Relaxed surfaces of Ba2GdO3F (P4/nmm)

Miller indices refer to the conventional cell with roughly a = 4.4 Å, c = 13.7 Å. A slab's termination, or an adsorbate's site, needn't be the most stable one. Unless it was free, the lattice is the bulk crystal's, which may come from another functional.

A (001) slab (8 Ba, 4 F, 4 Gd and 12 O atoms), relaxed in r2SCAN with the first 8 atoms held:
28
Lattice="6.247 0 0 0 6.247 0 0 0 27.5415" pbc="T T F"
Ba 0 1.562 12.376
Ba 3.124 4.685 12.376
O 3.124 1.562 12.694
O 0 4.685 12.694
O 0 1.562 14.848
O 3.124 4.685 14.848
Ba 3.124 1.562 15.165
Ba 0 4.685 15.165
F 3.124 1.562 7.977
F 0 4.685 7.977
Ba 0 1.562 8.558
Ba 3.124 4.685 8.558
O 1.562 0 10.114
O 4.685 0 10.114
O 1.562 3.124 10.114
O 4.685 3.124 10.114
Gd 3.124 1.562 10.46
Gd 0 4.685 10.46
Gd 0 1.562 17.081
Gd 3.124 4.685 17.081
O 1.562 0 17.427
O 4.685 0 17.427
O 1.562 3.124 17.427
O 4.685 3.124 17.427
Ba 3.124 1.562 18.983
Ba 0 4.685 18.983
F 0 1.562 19.565
F 3.124 4.685 19.565
